Relaxed surfaces of Cu2ZnSnTe2Se2 (C2)

Miller indices refer to the conventional cell with roughly a = 13.3 Å, b = 6.0 Å, c = 6.0 Å, beta = 116.5°. A slab's termination, or an adsorbate's site, needn't be the most stable one. Unless it was free, the lattice is the bulk crystal's, which may come from another functional.

A (100) slab (6 Cu, 6 Se, 3 Sn, 6 Te and 3 Zn atoms), relaxed in r2SCAN+rVV10:
24
Lattice="5.8301 0 0 0 5.8152 0 0 0 31.8286" pbc="T T F"
Te 1.646 1.57 8.216
Cu 5.745 5.729 8.219
Se 4.126 4.208 8.433
Zn 3.01 0.031 9.927
Sn 5.768 2.924 9.97
Se 4.342 1.398 11.522
Te 1.532 4.462 11.639
Cu 2.958 2.778 12.915
Cu 0.004 0.197 12.96
Se 1.427 1.562 14.323
Te 4.451 4.339 14.282
Sn 2.803 0.035 15.914
Zn 0.141 2.942 15.914
Te 4.451 1.546 17.547
Se 1.427 4.323 17.505
Cu 2.958 3.107 18.913
Cu 0.004 5.687 18.869
Te 1.532 1.422 20.19
Se 4.342 4.487 20.307
Zn 3.01 0.039 21.901
Sn 5.768 2.961 21.858
Se 4.126 1.676 23.395
Cu 5.745 0.156 23.61
Te 1.646 4.315 23.613

A (11-1) slab (6 Cu, 6 Se, 3 Sn, 6 Te and 3 Zn atoms), relaxed in r2SCAN+rVV10 with the first 8 atoms held:
24
Lattice="7.1391 0 0 -2.4185 6.747 0 0 0 24.7663" pbc="T T F"
Sn 1.172 1.75 11.257
Se 3.597 2.551 11.334
Te -1.193 5.769 11.333
Zn 3.443 4.997 11.412
Cu 4.621 1.592 13.275
Se 2.23 5.943 13.321
Te -0.197 2.616 13.455
Cu -0.025 5.157 13.509
Sn 3.447 5.259 6.815
Te 3.74 2.414 7.034
Se -1.116 5.818 7.121
Zn 1.491 1.366 7.705
Se -0.119 2.57 9.14
Cu -0.121 5.002 9.121
Cu 4.711 1.78 9.314
Te 2.231 5.97 9.318
Te 3.514 2.368 15.427
Sn 3.474 5.145 15.481
Se -1.193 5.971 15.456
Zn 0.96 1.696 15.729
Cu 0.112 4.731 16.954
Cu 5.198 1.595 17.093
Se 0.043 2.547 17.736
Te 2.197 5.966 17.758

A (11-1) slab (6 Cu, 6 Se, 3 Sn, 6 Te and 3 Zn atoms), relaxed in r2SCAN+rVV10 with the first 8 atoms held:
24
Lattice="7.1391 0 0 -2.4185 6.747 0 0 0 24.7678" pbc="T T F"
Cu 4.661 1.589 11.257
Se 2.27 5.94 11.303
Te -0.156 2.613 11.437
Cu 0.015 5.155 11.491
Te 3.606 2.394 13.432
Sn 3.552 5.122 13.356
Se -1.161 5.923 13.433
Zn 1.103 1.622 13.511
Se -0.054 2.491 7.025
Te 2.333 5.951 7.013
Cu 0.287 4.702 7.637
Cu 5.071 1.554 7.797
Sn 1.176 1.769 9.132
Zn 3.352 5.09 9.196
Se 3.633 2.59 9.318
Te -1.198 5.753 9.341
Se -0.076 2.577 15.411
Cu -0.183 4.979 15.464
Te 2.191 6 15.615
Cu 4.801 1.834 15.658
Zn 3.947 4.688 17.093
Se 3.639 2.422 17.647
Te -1.014 5.841 17.735
Sn 0.987 1.978 17.841

A (100) slab (8 Cu, 8 Se, 4 Sn, 8 Te and 4 Zn atoms), relaxed in r2SCAN+rVV10 with the first 10 atoms held:
32
Lattice="5.8301 0 0 0 5.8152 0 0 0 37.678" pbc="T T F"
Sn 2.811 0.035 15.914
Zn 0.115 2.942 15.914
Se 1.412 4.355 17.442
Te 4.421 1.542 17.523
Cu 2.92 3.125 18.839
Cu 0.005 5.702 18.839
Te 1.506 1.469 20.155
Se 4.327 4.472 20.236
Zn 3.03 0.07 21.764
Sn 5.726 2.977 21.764
Te 1.63 1.573 8.221
Cu 5.726 5.735 8.24
Se 4.109 4.21 8.434
Zn 2.996 0.032 9.93
Sn 5.75 2.927 9.972
Se 4.333 1.394 11.526
Te 1.523 4.459 11.638
Cu 2.943 2.773 12.916
Cu 0.002 0.199 12.963
Se 1.42 1.561 14.335
Te 4.441 4.337 14.271
Se 4.335 1.451 23.343
Te 1.526 4.49 23.407
Cu 2.917 2.813 24.715
Cu 0.028 0.239 24.762
Te 4.438 4.368 26.04
Se 1.418 1.617 26.152
Sn 2.835 0.085 27.706
Zn 0.081 2.98 27.748
Se 1.194 4.617 29.244
Cu 2.811 3.092 29.438
Te 4.545 1.439 29.457

A (11-2) slab (8 Cu, 8 Se, 4 Sn, 8 Te and 4 Zn atoms), relaxed in r2SCAN+rVV10 with the first 13 atoms held:
32
Lattice="7.1925 0 0 -0.0043 11.0069 0 0 0 24.3749" pbc="T T F"
Cu 4.821 9.474 10.539
Se 7.073 10.305 10.656
Zn 5.911 5.414 11.092
Te 1.245 6.148 11.31
Cu 7.089 1.53 11.548
Te 2.227 2.412 12.107
Sn 1.208 8.754 12.268
Se 3.684 9.453 12.657
Cu 2.416 4.759 13.103
Se 4.668 5.589 13.22
Zn 3.506 0.699 13.656
Te 6.032 1.432 13.874
Cu 4.68 7.821 14.113
Se 1.359 7.906 7.413
Sn 6.652 6.147 7.634
Se 2.553 3.991 7.86
Cu 0.415 3.886 8.621
Te 3.772 10.878 8.609
Cu 2.25 6.174 8.895
Zn 1.464 9.74 8.907
Te 4.684 7.098 9.491
Sn 3.518 2.425 9.643
Se 6.029 3.139 10.13
Te 7.069 8.765 14.724
Sn 5.876 4.033 14.83
Cu 0.65 0.186 15.065
Se 1.187 4.616 15.203
Zn 1.559 6.954 15.494
Se 2.688 0.798 15.923
Cu 2.809 3.106 16.094
Te 3.813 7.383 16.576
Te 4.439 4.661 17.174

A (22-1) slab (8 Cu, 8 Se, 4 Sn, 8 Te and 4 Zn atoms), relaxed in r2SCAN+rVV10 with the first 13 atoms held:
32
Lattice="7.1925 0 0 -0.031 11.003 0 0 0 24.229" pbc="T T F"
Te 4.632 10.324 10.322
Cu 2.302 9.303 10.539
Se 3.716 3.161 10.923
Sn 1.239 2.389 11.134
Se 2.289 7.083 11.461
Cu 0.038 6.408 11.959
Te 1.245 10.859 12.27
Zn 5.911 10.182 12.627
Te 7.041 4.033 12.887
Cu 4.711 3.012 13.104
Se 6.094 7.873 13.488
Sn 3.618 7.101 13.699
Se 4.699 0.792 14.027
Te 3.443 2.227 7.128
Te 2.528 4.89 7.529
Zn 1.521 0.805 8.104
Sn 5.948 8.814 8.23
Se 1.349 9.449 8.355
Cu 0.343 4.575 8.629
Se 6.969 2.302 8.973
Cu 4.615 1.647 9.317
Te 6.051 6.287 9.672
Zn 3.512 5.445 9.938
Cu 2.426 0.097 14.531
Te 3.55 4.528 14.745
Zn 1.029 3.887 15.332
Cu 0.208 7.199 15.33
Te 2.271 8.706 15.481
Se 1.198 1.56 15.992
Cu 5.559 4.67 16.106
Sn 5.81 1.904 16.221
Se 0.268 5.509 16.93

A (210) slab (10 Cu, 10 Se, 5 Sn, 10 Te and 5 Zn atoms), relaxed in r2SCAN+rVV10 with the first 8 atoms held:
40
Lattice="5.8685 0 0 0.0388 16.6353 0 0 0 22.8614" pbc="T T F"
Te 1.503 0.156 11.341
Se 1.403 8.348 11.299
Sn 5.888 14.47 11.32
Cu 5.702 2.087 11.413
Cu 0.166 10.404 11.414
Se 1.55 12.369 11.436
Zn 5.869 6.323 11.491
Te 1.412 4.093 11.563
Te 1.666 12.545 7.035
Te 1.55 16.52 7.038
Sn 0.072 10.192 7.081
Se 1.476 4.074 7.184
Se 1.741 8.209 7.225
Cu 0.658 6.226 7.756
Zn 0.398 1.992 7.875
Cu 0.312 14.481 7.866
Cu 2.886 0 9.156
Te 4.496 6.419 9.216
Sn 2.974 4.096 9.252
Cu 2.801 8.357 9.337
Zn 2.905 12.512 9.338
Se 4.303 14.606 9.255
Se 4.381 1.908 9.415
Te 4.406 10.339 9.461
Te 4.362 10.593 13.341
Se 4.411 2.061 13.408
Sn 2.947 8.181 13.427
Cu 3.048 3.987 13.528
Se 4.425 6.024 13.463
Zn 2.896 0.155 13.591
Cu 2.65 12.511 13.607
Te 4.341 14.483 13.651
Cu 0.341 6.183 14.946
Zn 0.49 10.573 15.011
Cu 0.603 14.604 15.016
Te 1.635 4.161 15.642
Se 1.627 16.609 15.593
Se 1.499 12.563 15.655
Sn 5.699 1.969 15.777
Te 1.484 8.29 15.765

A (21-1) slab (12 Cu, 12 Se, 6 Sn, 12 Te and 6 Zn atoms), relaxed in r2SCAN+rVV10 with the first 18 atoms held:
48
Lattice="8.3087 0 0 -4.1364 12.4835 0 0 0 25.6383" pbc="T T F"
Te 6.27 1.202 10.67
Sn 2.032 9.033 11.054
Zn -1.952 8.976 11.215
Se -0.043 10.479 11.667
Te 4.279 10.536 11.686
Cu 4.311 5.57 12.016
Cu -0.065 5.497 12.225
Se -2.026 6.86 12.488
Te 2.129 6.747 12.627
Sn 2.027 2.096 13.011
Zn 6.353 2.039 13.172
Se -0.048 3.542 13.624
Te 4.275 3.598 13.643
Cu 0.17 11.116 13.974
Cu 4.104 11.043 14.182
Se 2.143 12.406 14.445
Te -2.012 12.293 14.584
Sn -2.113 7.642 14.969
Sn -2.176 10.445 6.751
Te 0.008 12.102 7.646
Se 4.206 12.03 7.693
Zn 2.198 10.785 7.881
Se 2.153 8.367 8.517
Sn 6.146 3.211 8.596
Te -2.073 8.288 8.68
Cu 0.152 7.179 8.773
Cu 4.078 7.034 8.902
Se 4.226 4.845 9.708
Te -0.004 4.866 9.704
Zn 2.208 3.584 9.792
Cu 0.126 0.006 10.023
Cu -0.017 12.389 10.184
Se 2.137 1.27 10.512
Zn 2.218 7.373 15.219
Se 4.067 9.04 15.502
Te 0.198 9.101 15.53
Cu 0.163 4.238 15.939
Cu 4.086 4.124 16.147
Se 2.139 5.402 16.494
Te 6.275 5.405 16.571
Sn 6.215 0.757 16.952
Zn 2.167 0.69 17.15
Se 4.129 2.139 17.502
Cu 4.285 10.278 17.46
Te 0.102 2.29 17.633
Cu -0.106 10.356 17.66
Se -2.107 11.13 18.409
Te 2.137 10.983 18.551

A (011) slab (12 Cu, 12 Se, 6 Sn, 12 Te and 6 Zn atoms), relaxed in r2SCAN+rVV10 with the first 18 atoms held:
48
Lattice="8.3087 0 0 -4.1175 12.4652 0 0 0 25.6803" pbc="T T F"
Zn 6.147 3.454 10.7
Se -2.065 11.222 11.06
Te 2.09 11.222 11.239
Cu 4.026 0.057 11.503
Cu -4.026 12.448 11.711
Te 4.084 7.49 12.047
Se 0.098 7.546 12.067
Sn -1.977 9.055 12.499
Zn 2.007 8.999 12.66
Se 6.221 4.301 13.02
Te 2.067 4.302 13.199
Cu -0.115 5.602 13.463
Cu 4.26 5.527 13.672
Se 0.075 0.625 14.027
Te 4.061 0.569 14.007
Sn 6.309 2.135 14.459
Zn 1.983 2.079 14.62
Se 2.08 9.846 14.98
Se 2.023 12.406 7.147
Te 2.081 0.043 7.19
Cu -0.16 0.708 7.979
Te -0.132 8.761 8.025
Se 4.215 8.913 8.148
Cu 4.228 0.787 8.194
Sn 2.103 10.282 8.596
Zn -2.163 10.371 8.67
Se 2.047 5.745 9.062
Te 6.183 5.59 9.234
Cu 4.059 6.954 9.535
Cu 0.031 6.838 9.742
Te -0.054 1.968 10.127
Se 4.202 2.035 10.161
Sn 2.157 3.651 10.488
Te -2.096 9.882 15.161
Cu 4.012 11.184 15.513
Cu 0.139 11.081 15.672
Zn -2.178 7.388 15.903
Te 0.078 6.227 15.995
Se 4.07 6.237 15.985
Cu 4.049 4.043 16.766
Se 2.128 2.724 16.947
Cu 0.134 3.902 16.89
Sn 2.197 8.045 16.965
Te 6.213 2.805 17.198
Zn 6.155 0.225 17.796
Se 0.009 11.508 18.009
Te 4.244 11.438 18.06
Sn 2.224 0.749 18.846

A (51-3) slab (12 Cu, 12 Se, 6 Sn, 12 Te and 6 Zn atoms), relaxed in r2SCAN+rVV10 with the first 20 atoms held:
48
Lattice="7.2084 0 0 -2.3954 15.9239 0 0 0 24.7826" pbc="T T F"
Cu 2.338 3.652 10.394
Sn -1.143 15.462 10.496
Zn 3.56 7.708 10.568
Cu 4.872 11.575 10.677
Se 4.886 9.426 11.751
Te 2.528 1.581 11.876
Te 3.434 5.42 11.88
Se -1.222 13.294 11.934
Cu -0.061 8.722 12.163
Sn 6.061 4.608 12.264
Zn 1.161 12.778 12.337
Cu 4.868 0.722 12.446
Se 2.486 14.496 13.519
Te 0.128 6.652 13.645
Te 1.034 10.491 13.649
Se 5.982 2.441 13.703
Cu 4.747 13.793 13.931
Sn 3.661 9.679 14.033
Zn 1.156 1.925 14.106
Cu 2.468 5.792 14.214
Se 3.445 3.363 8.239
Se -0.196 14.945 8.178
Cu 3.035 1.132 8.338
Te 4.966 7.883 8.299
Sn 1.38 10.224 8.379
Te -1.513 10.629 8.4
Zn 5.506 2.954 9.208
Cu 1.877 14.66 9.204
Cu -0.361 6.739 9.455
Se 0.061 4.462 9.939
Te 5.853 0.467 10.063
Te 2.456 12.359 10.086
Se 1.238 8.292 10.22
Se 2.554 3.6 15.267
Se 3.784 7.474 15.368
Te 5.026 11.646 15.441
Te -1.562 15.65 15.552
Sn 1.145 14.99 15.744
Cu 4.835 2.924 15.773
Zn -1.026 7.054 16.082
Cu 0.381 10.764 16.133
Zn 2.761 11.921 16.432
Cu 1.902 7.776 16.611
Te 5.171 0.785 17.08
Te 5.977 4.723 17.242
Sn 1.572 5.141 17.2
Se 0.901 12.843 17.337
Se 0.033 8.769 17.387

A (021) slab (8 Cu, 8 Se, 4 Sn, 8 Te and 4 Zn atoms), relaxed in r2SCAN+rVV10 with the first 12 atoms held:
32
Lattice="7.2084 0 0 -0.0006 10.9719 0 0 0 24.4442" pbc="T T F"
Cu 0.061 9.26 10.395
Se 2.322 8.511 10.719
Zn 1.243 2.301 11.201
Se 3.626 1.671 11.378
Cu 2.336 6.374 11.815
Te 4.675 5.406 12.171
Sn 3.546 10.201 12.273
Te 6.173 9.411 12.7
Cu 4.865 2.986 12.962
Se 7.126 2.237 13.285
Zn 6.047 6.999 13.768
Se 1.221 6.369 13.945
Te 3.835 10.869 7.36
Sn 1.758 1.738 7.659
Se 5.07 3.828 7.9
Cu 2.89 3.912 8.485
Se 6.122 7.879 8.75
Zn 3.989 8.927 9.007
Cu 4.635 1.718 9.084
Te 7.101 0.729 9.564
Sn 5.866 5.49 9.668
Te 1.32 4.746 10.181
Cu 7.102 0.121 14.424
Te 2.316 9.982 14.795
Sn 0.936 3.941 14.891
Cu 3.009 7.476 14.997
Te 3.602 3.203 15.234
Zn 4.073 0.714 15.632
Se 5.061 6.965 15.951
Cu 5.427 4.687 16.209
Se 6.207 0.501 16.619
Te 6.89 2.996 17.279
